Relaxed point defects in Ti2SiC (P63/mmc)

Each is one defect in a periodic cell, named by the atoms that it adds and removes. Nearby atoms may have rearranged, and its site needn't be the most stable one. Unless it was free, the lattice is the bulk crystal's, which may come from another functional.

O in place of one C atom (C23OSi24Ti48), relaxed in r2SCAN:
96
Lattice="-9.1368 -5.2751 0 9.1368 -5.2751 0 0 0 12.8047" pbc="T T T"
C -1.515 -7.925 0
C 1.515 -7.925 0
C -6.106 -5.275 0
C -3.046 -5.275 0
C 0 -5.275 0
C 3.046 -5.275 0
C 6.106 -5.275 0
C -4.568 -2.638 0
C -1.515 -2.625 0
C 1.515 -2.625 0
C 4.568 -2.638 0
O 0 0 0
Ti -3.042 -7.037 1.174
Ti 0 -7.031 1.18
Ti 3.042 -7.037 1.174
Ti -7.606 -4.391 1.185
Ti -4.573 -4.398 1.174
Ti -1.522 -4.391 1.174
Ti 1.522 -4.391 1.174
Ti 4.573 -4.398 1.174
Ti 7.606 -4.391 1.185
Ti -3.047 -1.759 1.18
Ti 0 -1.768 1.185
Ti 3.047 -1.759 1.18
Si 0 -8.797 3.197
Si -4.558 -6.156 3.202
Si 4.558 -6.156 3.202
Si -1.526 -6.145 3.202
Si 1.526 -6.145 3.202
Si -6.097 -3.52 3.201
Si -3.052 -3.524 3.202
Si 0 -3.51 3.201
Si 3.052 -3.524 3.202
Si 6.097 -3.52 3.201
Si -1.519 -0.877 3.197
Si 1.519 -0.877 3.197
Ti -3.044 -7.034 5.228
Ti 0 -7.033 5.225
Ti 3.044 -7.034 5.228
Ti -7.615 -4.396 5.23
Ti -4.57 -4.397 5.228
Ti -1.523 -4.394 5.228
Ti 1.523 -4.394 5.228
Ti 4.57 -4.397 5.228
Ti 7.615 -4.396 5.23
Ti -3.046 -1.759 5.225
Ti 0 -1.757 5.23
Ti 3.046 -1.759 5.225
C -1.522 -7.913 6.402
C 1.522 -7.913 6.402
C -6.092 -5.275 6.402
C -3.046 -5.275 6.402
C 0 -5.275 6.402
C 3.046 -5.275 6.402
C 6.092 -5.275 6.402
C -4.568 -2.638 6.402
C -1.522 -2.637 6.402
C 1.522 -2.637 6.402
C 4.568 -2.638 6.402
C 0 0 6.402
Ti 0 -8.793 7.575
Ti -4.57 -6.153 7.576
Ti -1.523 -6.156 7.576
Ti 1.523 -6.156 7.576
Ti 4.57 -6.153 7.576
Ti -6.091 -3.516 7.58
Ti -3.044 -3.516 7.576
Ti 0 -3.517 7.58
Ti 3.044 -3.516 7.576
Ti 6.091 -3.516 7.58
Ti -1.522 -0.879 7.575
Ti 1.522 -0.879 7.575
Si -3.052 -7.026 9.603
Si 0 -7.041 9.604
Si 3.052 -7.026 9.603
Si -7.618 -4.398 9.608
Si -4.558 -4.394 9.603
Si -1.526 -4.405 9.603
Si 1.526 -4.405 9.603
Si 4.558 -4.394 9.603
Si 7.618 -4.398 9.608
Si -3.039 -1.755 9.604
Si 0 -1.753 9.608
Si 3.039 -1.755 9.604
Ti 0 -8.782 11.62
Ti -4.573 -6.153 11.631
Ti -1.522 -6.159 11.631
Ti 1.522 -6.159 11.631
Ti 4.573 -6.153 11.631
Ti -6.089 -3.516 11.625
Ti -3.042 -3.513 11.631
Ti 0 -3.519 11.625
Ti 3.042 -3.513 11.631
Ti 6.089 -3.516 11.625
Ti -1.531 -0.884 11.62
Ti 1.531 -0.884 11.62

N in place of one C atom (C23NSi24Ti48), relaxed in r2SCAN:
96
Lattice="-9.1368 -5.2751 0 9.1368 -5.2751 0 0 0 12.8047" pbc="T T T"
C -4.565 -7.911 0.001
C -1.516 -7.918 0.001
C 1.522 -7.918 0.001
N -9.134 -5.273 0.002
C -6.096 -5.273 0.001
C -3.042 -5.273 0.001
C 0.003 -5.274 0.001
C 3.049 -5.273 0.001
C 6.102 -5.273 0.001
C -4.565 -2.636 0
C -1.516 -2.629 0.001
C 1.521 -2.629 0.001
Ti -1.509 -9.676 1.168
Ti -6.087 -7.032 1.178
Ti -3.04 -7.035 1.174
Ti 0.003 -7.031 1.178
Ti 3.046 -7.035 1.174
Ti -7.621 -4.4 1.169
Ti -4.569 -4.395 1.174
Ti -1.518 -4.39 1.174
Ti 1.524 -4.39 1.174
Ti 4.576 -4.395 1.174
Ti -3.044 -1.757 1.178
Ti 0.003 -1.744 1.169
Si -3.029 -8.798 3.2
Si 0.004 -8.792 3.199
Si -7.613 -6.151 3.199
Si -4.56 -6.152 3.202
Si -1.527 -6.148 3.202
Si 1.529 -6.148 3.202
Si 4.564 -6.15 3.202
Si -6.098 -3.52 3.2
Si -3.044 -3.522 3.202
Si 0.003 -3.499 3.2
Si 3.049 -3.524 3.202
Si -1.52 -0.878 3.199
Ti -1.52 -9.67 5.23
Ti -6.089 -7.033 5.227
Ti -3.043 -7.033 5.229
Ti 0.002 -7.032 5.227
Ti 3.047 -7.033 5.229
Ti -7.612 -4.395 5.23
Ti -4.567 -4.395 5.229
Ti -1.52 -4.394 5.229
Ti 1.525 -4.394 5.229
Ti 4.572 -4.395 5.229
Ti -3.044 -1.758 5.227
Ti 0.002 -1.756 5.23
C -4.566 -7.912 6.403
C -1.521 -7.912 6.403
C 1.525 -7.912 6.403
C -9.134 -5.274 6.402
C -6.089 -5.274 6.403
C -3.043 -5.274 6.404
C 0.002 -5.274 6.404
C 3.048 -5.274 6.404
C 6.094 -5.274 6.403
C -4.566 -2.636 6.404
C -1.52 -2.636 6.403
C 1.524 -2.636 6.403
Ti -3.044 -8.791 7.58
Ti 0.002 -8.792 7.575
Ti -7.613 -6.153 7.575
Ti -4.567 -6.153 7.578
Ti -1.52 -6.154 7.578
Ti 1.525 -6.154 7.578
Ti 4.572 -6.153 7.578
Ti -6.089 -3.516 7.58
Ti -3.042 -3.515 7.578
Ti 0.002 -3.516 7.58
Ti 3.047 -3.515 7.578
Ti -1.519 -0.877 7.575
Si -1.518 -9.67 9.607
Si -6.103 -7.025 9.607
Si -3.045 -7.027 9.604
Si 0.002 -7.048 9.607
Si 3.051 -7.025 9.604
Si -7.615 -4.396 9.608
Si -4.559 -4.396 9.604
Si -1.526 -4.399 9.604
Si 1.529 -4.399 9.604
Si 4.564 -4.397 9.604
Si 0.004 -1.755 9.607
Si -3.027 -1.748 9.607
Ti -3.043 -8.79 11.628
Ti 0.003 -8.804 11.639
Ti -4.57 -6.152 11.632
Ti -1.518 -6.157 11.632
Ti 1.524 -6.157 11.632
Ti 4.576 -6.151 11.632
Ti -7.622 -6.146 11.639
Ti -6.087 -3.515 11.628
Ti -3.039 -3.512 11.632
Ti 0.003 -3.516 11.628
Ti 3.045 -3.512 11.632
Ti -1.509 -0.871 11.638

Se in place of one C atom (C23SeSi24Ti48), relaxed in r2SCAN:
96
Lattice="-9.1368 -5.2751 0 9.1368 -5.2751 0 0 0 12.8047" pbc="T T T"
C -1.535 -7.891 0
C 1.535 -7.891 0
C -6.066 -5.275 0
C -3.046 -5.275 0
C 0 -5.275 0
C 3.046 -5.275 0
C 6.066 -5.275 0
C -1.535 -2.66 0
C 1.535 -2.66 0
C -4.568 -2.638 0
C 4.568 -2.638 0
Se 0 0 0
Ti -3.06 -7.012 1.178
Ti 0 -7.016 1.173
Ti 3.06 -7.012 1.178
Ti -4.542 -4.394 1.178
Ti -1.534 -4.419 1.178
Ti 1.534 -4.419 1.178
Ti 4.542 -4.394 1.178
Ti -3.06 -1.767 1.173
Ti 3.06 -1.767 1.173
Ti -7.447 -4.299 1.301
Ti 7.447 -4.299 1.301
Ti 0 -1.951 1.301
Si 0 -8.748 3.218
Si -4.577 -6.175 3.209
Si -1.501 -6.151 3.209
Si 1.501 -6.151 3.209
Si 4.577 -6.175 3.209
Si 0 -3.696 3.23
Si -3.059 -3.499 3.209
Si 3.059 -3.499 3.209
Si -5.936 -3.427 3.23
Si 5.936 -3.427 3.23
Si -1.561 -0.901 3.218
Si 1.561 -0.901 3.218
Ti -3.047 -7.026 5.236
Ti 0 -7.031 5.239
Ti 3.047 -7.026 5.236
Ti -7.607 -4.392 5.213
Ti -4.561 -4.398 5.236
Ti -1.528 -4.401 5.236
Ti 1.528 -4.401 5.236
Ti 4.561 -4.398 5.236
Ti 7.607 -4.392 5.213
Ti -3.048 -1.76 5.239
Ti 0 -1.766 5.213
Ti 3.048 -1.76 5.239
C -1.521 -7.915 6.402
C 1.521 -7.915 6.402
C -6.094 -5.275 6.402
C -3.046 -5.275 6.402
C 0 -5.275 6.402
C 3.046 -5.275 6.402
C 6.094 -5.275 6.402
C -4.568 -2.638 6.402
C -1.521 -2.635 6.402
C 1.521 -2.635 6.402
C 4.568 -2.638 6.402
C 0 0 6.402
Ti 0 -8.784 7.592
Ti -4.561 -6.152 7.569
Ti 4.561 -6.152 7.569
Ti -1.528 -6.149 7.569
Ti 1.528 -6.149 7.569
Ti -6.089 -3.515 7.565
Ti -3.047 -3.524 7.569
Ti 0 -3.519 7.565
Ti 3.047 -3.524 7.569
Ti 6.089 -3.515 7.565
Ti -1.53 -0.883 7.592
Ti 1.53 -0.883 7.592
Si -3.059 -7.051 9.596
Si 3.059 -7.051 9.596
Si 0 -6.854 9.575
Si -7.576 -4.374 9.587
Si -4.577 -4.376 9.596
Si -1.501 -4.399 9.596
Si 1.501 -4.399 9.596
Si 4.577 -4.376 9.596
Si 7.576 -4.374 9.587
Si -3.201 -1.848 9.575
Si 0 -1.802 9.587
Si 3.201 -1.848 9.575
Ti 0 -8.599 11.503
Ti -1.69 -0.976 11.503
Ti 1.69 -0.976 11.503
Ti -4.542 -6.156 11.627
Ti 4.542 -6.156 11.627
Ti -1.534 -6.131 11.627
Ti 1.534 -6.131 11.627
Ti -6.076 -3.508 11.632
Ti -3.06 -3.538 11.627
Ti 0 -3.534 11.632
Ti 3.06 -3.538 11.627
Ti 6.076 -3.508 11.632

P in place of one C atom (C23PSi24Ti48), relaxed in r2SCAN:
96
Lattice="-9.1368 -5.2751 0 9.1368 -5.2751 0 0 0 12.8047" pbc="T T T"
C -1.535 -7.891 0
C 1.535 -7.891 0
C -6.067 -5.275 0
C -3.046 -5.275 0
C 0 -5.275 0
C 3.046 -5.275 0
C 6.067 -5.275 0
C -1.535 -2.659 0
C 1.535 -2.659 0
C -4.568 -2.638 0
C 4.568 -2.638 0
P 0 0 0
Ti -3.058 -7.017 1.177
Ti 0 -7.021 1.172
Ti 3.058 -7.017 1.177
Ti -4.548 -4.394 1.177
Ti -1.531 -4.415 1.177
Ti 1.531 -4.415 1.177
Ti 4.548 -4.394 1.177
Ti -3.056 -1.765 1.172
Ti 3.056 -1.765 1.172
Ti -7.491 -4.325 1.266
Ti 7.491 -4.325 1.266
Ti 0 -1.901 1.266
Si 0 -8.752 3.212
Si -4.577 -6.167 3.207
Si -1.507 -6.155 3.207
Si 1.507 -6.155 3.207
Si 4.577 -6.167 3.207
Si 0 -3.642 3.223
Si -5.983 -3.454 3.223
Si -3.052 -3.503 3.207
Si 3.052 -3.503 3.207
Si 5.983 -3.454 3.223
Si -1.557 -0.899 3.212
Si 1.557 -0.899 3.212
Ti -3.047 -7.028 5.234
Ti 0 -7.032 5.238
Ti 3.047 -7.028 5.234
Ti -7.61 -4.394 5.216
Ti -4.563 -4.397 5.234
Ti -1.527 -4.4 5.234
Ti 1.527 -4.4 5.234
Ti 4.563 -4.397 5.234
Ti 7.61 -4.394 5.216
Ti -3.047 -1.759 5.238
Ti 0 -1.763 5.216
Ti 3.047 -1.759 5.238
C -1.522 -7.915 6.402
C 1.522 -7.915 6.402
C -6.094 -5.275 6.402
C -3.046 -5.275 6.402
C 0 -5.275 6.402
C 3.046 -5.275 6.402
C 6.094 -5.275 6.402
C -4.568 -2.638 6.402
C -1.522 -2.635 6.402
C 1.522 -2.635 6.402
C 4.568 -2.638 6.402
C 0 0 6.402
Ti 0 -8.787 7.589
Ti -4.563 -6.153 7.571
Ti -1.527 -6.15 7.571
Ti 1.527 -6.15 7.571
Ti 4.563 -6.153 7.571
Ti -6.09 -3.516 7.566
Ti -3.047 -3.522 7.571
Ti 0 -3.518 7.566
Ti 3.047 -3.522 7.571
Ti 6.09 -3.516 7.566
Ti -1.527 -0.882 7.589
Ti 1.527 -0.882 7.589
Si -3.052 -7.048 9.598
Si 3.052 -7.048 9.598
Si 0 -6.908 9.581
Si -7.579 -4.376 9.593
Si -4.577 -4.383 9.598
Si -1.507 -4.395 9.598
Si 1.507 -4.395 9.598
Si 4.577 -4.383 9.598
Si 7.579 -4.376 9.593
Si -3.154 -1.821 9.581
Si 0 -1.798 9.593
Si 3.154 -1.821 9.581
Ti 0 -8.649 11.539
Ti -1.646 -0.95 11.539
Ti 1.646 -0.95 11.539
Ti -4.548 -6.156 11.628
Ti 4.548 -6.156 11.628
Ti -1.531 -6.135 11.628
Ti 1.531 -6.135 11.628
Ti -6.08 -3.51 11.633
Ti -3.058 -3.533 11.628
Ti 0 -3.529 11.633
Ti 3.058 -3.533 11.628
Ti 6.08 -3.51 11.633

Cl in place of one C atom (C23ClSi24Ti48), relaxed in r2SCAN:
96
Lattice="-9.1368 -5.2751 0 9.1368 -5.2751 0 0 0 12.8047" pbc="T T T"
C -1.528 -7.904 0
C 1.528 -7.904 0
C -6.081 -5.275 0
C -3.046 -5.275 0
C 0 -5.275 0
C 3.046 -5.275 0
C 6.081 -5.275 0
C -4.568 -2.638 0
C -1.528 -2.646 0
C 1.528 -2.646 0
C 4.568 -2.638 0
Cl 0 0 0
Ti -3.054 -7.02 1.177
Ti 0 -7.018 1.177
Ti 3.054 -7.02 1.177
Ti -4.553 -4.396 1.177
Ti -1.53 -4.41 1.177
Ti 1.53 -4.41 1.177
Ti 4.553 -4.396 1.177
Ti -3.059 -1.766 1.177
Ti 3.059 -1.766 1.177
Ti -7.484 -4.321 1.276
Ti 7.484 -4.321 1.276
Ti 0 -1.908 1.276
Si 0 -8.765 3.213
Si -4.567 -6.17 3.208
Si 4.567 -6.17 3.208
Si -1.51 -6.146 3.208
Si 1.51 -6.146 3.208
Si 0 -3.643 3.224
Si -5.982 -3.454 3.224
Si -3.059 -3.51 3.208
Si 3.059 -3.51 3.208
Si 5.982 -3.454 3.224
Si -1.546 -0.893 3.213
Si 1.546 -0.893 3.213
Ti -3.046 -7.028 5.233
Ti 0 -7.031 5.234
Ti 3.046 -7.028 5.233
Ti -7.609 -4.393 5.218
Ti -4.564 -4.398 5.233
Ti -1.527 -4.399 5.233
Ti 1.527 -4.399 5.233
Ti 4.564 -4.398 5.233
Ti 7.609 -4.393 5.218
Ti -3.048 -1.76 5.234
Ti 0 -1.764 5.218
Ti 3.048 -1.76 5.234
C -1.521 -7.915 6.402
C 1.521 -7.915 6.402
C -6.094 -5.275 6.402
C -3.046 -5.275 6.402
C 0 -5.275 6.402
C 3.046 -5.275 6.402
C 6.094 -5.275 6.402
C -4.568 -2.638 6.402
C -1.521 -2.635 6.402
C 1.521 -2.635 6.402
C 4.568 -2.638 6.402
C 0 0 6.402
Ti 0 -8.786 7.587
Ti -4.564 -6.152 7.571
Ti -1.527 -6.151 7.571
Ti 1.527 -6.151 7.571
Ti 4.564 -6.152 7.571
Ti -6.089 -3.515 7.571
Ti -3.046 -3.522 7.571
Ti 0 -3.519 7.571
Ti 3.046 -3.522 7.571
Ti 6.089 -3.515 7.571
Ti -1.528 -0.882 7.587
Ti 1.528 -0.882 7.587
Si -3.059 -7.04 9.597
Si 3.059 -7.04 9.597
Si 0 -6.907 9.58
Si -7.591 -4.383 9.592
Si -4.567 -4.381 9.597
Si -1.51 -4.405 9.597
Si 1.51 -4.405 9.597
Si 4.567 -4.381 9.597
Si 7.591 -4.383 9.592
Si -3.155 -1.821 9.58
Si 0 -1.785 9.592
Si 3.155 -1.821 9.58
Ti 0 -8.642 11.528
Ti -1.653 -0.954 11.528
Ti 1.653 -0.954 11.528
Ti -4.553 -6.155 11.628
Ti 4.553 -6.155 11.628
Ti -1.53 -6.141 11.628
Ti 1.53 -6.141 11.628
Ti -6.078 -3.509 11.628
Ti -3.054 -3.53 11.628
Ti 0 -3.532 11.628
Ti 3.054 -3.53 11.628
Ti 6.078 -3.509 11.628
